Relaxed surfaces of ErCuSb2 (P4/nmm)

Miller indices refer to the conventional cell with roughly a = 4.3 Å, c = 9.8 Å. A slab's termination, or an adsorbate's site, needn't be the most stable one. Unless it was free, the lattice is the bulk crystal's, which may come from another functional.

A (102) slab (6 Cu, 6 Er and 12 Sb atoms), relaxed in RPBE:
24
Lattice="4.323 0 0 0 13.2007 0 0 0 23.4468" pbc="T T F"
Sb 1.081 4.251 7.428
Sb 1.081 8.224 7.96
Cu 1.081 10.78 8.045
Er 1.081 1.082 8.053
Sb 3.242 12.178 8.391
Sb 3.242 3.192 9.186
Cu 3.242 9.442 9.165
Er 3.242 6.327 9.382
Cu 1.081 8.297 10.672
Er 1.081 11.516 10.872
Sb 1.081 1.683 11.011
Sb 1.081 5.638 11.55
Sb 3.242 9.438 11.897
Sb 3.242 0.192 12.436
Er 3.242 3.56 12.575
Cu 3.242 6.778 12.775
Er 1.081 8.749 14.064
Cu 1.081 5.634 14.282
Sb 1.081 11.884 14.261
Sb 1.081 2.897 15.056
Er 3.242 0.793 15.394
Cu 3.242 4.296 15.401
Sb 3.242 6.852 15.487
Sb 3.242 10.824 16.018

A (102) slab with H added as an adsorbate (12 Cu, 12 Er, 1 H and 24 Sb atoms), relaxed in RPBE with the first 26 atoms held:
49
Lattice="8.646 0 0 0 13.2007 0 0 0 23.4468" pbc="T T F"
Sb 1.081 4.251 6.178
Sb 5.404 4.251 6.178
Sb 1.081 8.224 6.71
Sb 5.404 8.224 6.71
Er 1.081 1.082 6.803
Er 5.404 1.082 6.803
Cu 1.081 10.78 6.795
Cu 5.404 10.78 6.795
Sb 3.242 12.178 7.141
Sb 7.565 12.178 7.141
Sb 3.242 3.192 7.936
Sb 7.565 3.192 7.936
Cu 3.242 9.442 7.915
Cu 7.565 9.442 7.915
Er 3.242 6.327 8.132
Er 7.565 6.327 8.132
Cu 1.081 8.297 9.422
Cu 5.404 8.297 9.422
Er 1.081 11.516 9.622
Er 5.404 11.516 9.622
Sb 1.081 1.683 9.761
Sb 5.404 1.683 9.761
Sb 1.081 5.638 10.3
Sb 5.404 5.638 10.3
Sb 3.242 9.438 10.647
Sb 7.565 9.438 10.647
Sb 3.238 0.279 11.233
Sb 7.57 0.279 11.233
Er 3.274 3.586 11.328
Er 7.534 3.586 11.328
Cu 3.254 6.79 11.527
Cu 7.553 6.79 11.527
Er 1.081 8.717 12.763
Er 5.404 8.78 12.81
Sb 1.081 11.835 12.93
Cu 1.081 5.741 13.02
Cu 5.404 5.588 13.054
Sb 5.404 11.942 13.114
Sb 1.081 3.089 13.601
Sb 5.404 2.806 13.819
Cu 3.304 4.297 14.173
Cu 7.504 4.297 14.173
Sb 3.275 6.865 14.247
Sb 7.533 6.865 14.247
Er 2.916 0.819 14.322
Er 7.892 0.819 14.322
Sb 3.201 10.803 14.714
Sb 7.606 10.803 14.714
H 1.081 0.612 15.449

A (102) slab with H added as an adsorbate (12 Cu, 12 Er, 1 H and 24 Sb atoms), relaxed in RPBE with the first 26 atoms held:
49
Lattice="8.646 0 0 0 13.2007 0 0 0 23.4468" pbc="T T F"
Sb 1.081 4.251 6.178
Sb 5.404 4.251 6.178
Sb 1.081 8.224 6.71
Sb 5.404 8.224 6.71
Er 1.081 1.082 6.803
Er 5.404 1.082 6.803
Cu 1.081 10.78 6.795
Cu 5.404 10.78 6.795
Sb 3.242 12.178 7.141
Sb 7.565 12.178 7.141
Sb 3.242 3.192 7.936
Sb 7.565 3.192 7.936
Cu 3.242 9.442 7.915
Cu 7.565 9.442 7.915
Er 3.242 6.327 8.132
Er 7.565 6.327 8.132
Cu 1.081 8.297 9.422
Cu 5.404 8.297 9.422
Er 1.081 11.516 9.622
Er 5.404 11.516 9.622
Sb 1.081 1.683 9.761
Sb 5.404 1.683 9.761
Sb 1.081 5.638 10.3
Sb 5.404 5.638 10.3
Sb 3.242 9.438 10.647
Sb 7.565 9.438 10.647
Sb 7.565 0.167 11.182
Sb 3.242 0.304 11.223
Er 7.565 3.552 11.247
Er 3.242 3.625 11.44
Cu 3.242 6.812 11.458
Cu 7.565 6.794 11.542
Er 1.114 8.697 12.811
Er 5.37 8.697 12.811
Cu 0.957 5.612 13.007
Cu 5.527 5.612 13.007
Sb 1.101 11.863 13.063
Sb 5.384 11.863 13.063
Sb 1.003 2.884 13.594
Sb 5.481 2.884 13.594
Er 7.565 0.779 14.132
Cu 7.565 4.315 14.163
Sb 3.242 6.507 14.152
Er 3.242 0.883 14.304
Sb 7.565 6.879 14.295
Cu 3.242 3.87 14.64
Sb 7.565 10.793 14.745
Sb 3.242 10.712 14.784
H 3.242 2.559 15.677

A (102) slab with H added as an adsorbate (12 Cu, 12 Er, 1 H and 24 Sb atoms), relaxed in RPBE with the first 26 atoms held:
49
Lattice="8.646 0 0 0 13.2007 0 0 0 23.4468" pbc="T T F"
Sb 1.081 4.251 6.178
Sb 5.404 4.251 6.178
Sb 1.081 8.224 6.71
Sb 5.404 8.224 6.71
Er 1.081 1.082 6.803
Er 5.404 1.082 6.803
Cu 1.081 10.78 6.795
Cu 5.404 10.78 6.795
Sb 3.242 12.178 7.141
Sb 7.565 12.178 7.141
Sb 3.242 3.192 7.936
Sb 7.565 3.192 7.936
Cu 3.242 9.442 7.915
Cu 7.565 9.442 7.915
Er 3.242 6.327 8.132
Er 7.565 6.327 8.132
Cu 1.081 8.297 9.422
Cu 5.404 8.297 9.422
Er 1.081 11.516 9.622
Er 5.404 11.516 9.622
Sb 1.081 1.683 9.761
Sb 5.404 1.683 9.761
Sb 1.081 5.638 10.3
Sb 5.404 5.638 10.3
Sb 3.242 9.438 10.647
Sb 7.565 9.438 10.647
Sb 7.565 0.222 11.213
Sb 3.242 0.324 11.205
Er 3.242 3.577 11.35
Er 7.565 3.566 11.338
Cu 3.242 6.791 11.538
Cu 7.565 6.78 11.524
Er 1.088 8.76 12.781
Er 5.396 8.76 12.781
Cu 1.073 5.664 13.047
Cu 5.412 5.664 13.047
Sb 1.114 11.908 13.061
Sb 5.371 11.908 13.061
Sb 1.074 2.946 13.753
Sb 5.411 2.946 13.753
Cu 3.242 4.322 14.147
Er 7.565 0.882 14.185
Cu 7.565 4.334 14.173
Sb 7.565 6.889 14.24
Sb 3.242 6.877 14.252
Er 3.242 0.817 14.468
Sb 3.242 10.63 14.697
Sb 7.565 10.931 14.754
H 3.242 0.803 16.449

A (102) slab (12 Cu, 12 Er and 24 Sb atoms), relaxed in RPBE with the first 26 atoms held:
48
Lattice="8.646 0 0 0 13.2007 0 0 0 23.4468" pbc="T T F"
Sb 1.081 4.251 6.178
Sb 5.404 4.251 6.178
Sb 1.081 8.224 6.71
Sb 5.404 8.224 6.71
Er 1.081 1.082 6.803
Er 5.404 1.082 6.803
Cu 1.081 10.78 6.795
Cu 5.404 10.78 6.795
Sb 3.242 12.178 7.141
Sb 7.565 12.178 7.141
Sb 3.242 3.192 7.936
Sb 7.565 3.192 7.936
Cu 3.242 9.442 7.915
Cu 7.565 9.442 7.915
Er 3.242 6.327 8.132
Er 7.565 6.327 8.132
Cu 1.081 8.297 9.422
Cu 5.404 8.297 9.422
Er 1.081 11.516 9.622
Er 5.404 11.516 9.622
Sb 1.081 1.683 9.761
Sb 5.404 1.683 9.761
Sb 1.081 5.638 10.3
Sb 5.404 5.638 10.3
Sb 3.242 9.438 10.647
Sb 7.565 9.438 10.647
Sb 3.245 0.233 11.174
Sb 7.562 0.233 11.174
Er 3.242 3.575 11.326
Er 7.565 3.575 11.326
Cu 3.241 6.781 11.531
Cu 7.567 6.781 11.531
Er 1.081 8.769 12.807
Er 5.404 8.759 12.797
Cu 1.081 5.667 13.037
Cu 5.404 5.661 13.036
Sb 1.081 11.908 13.015
Sb 5.404 11.894 13.038
Sb 1.081 2.935 13.808
Sb 5.404 2.933 13.808
Er 3.241 0.839 14.14
Er 7.567 0.839 14.14
Cu 3.242 4.332 14.151
Cu 7.565 4.332 14.151
Sb 3.243 6.886 14.247
Sb 7.565 6.886 14.247
Sb 3.222 10.888 14.781
Sb 7.586 10.888 14.781
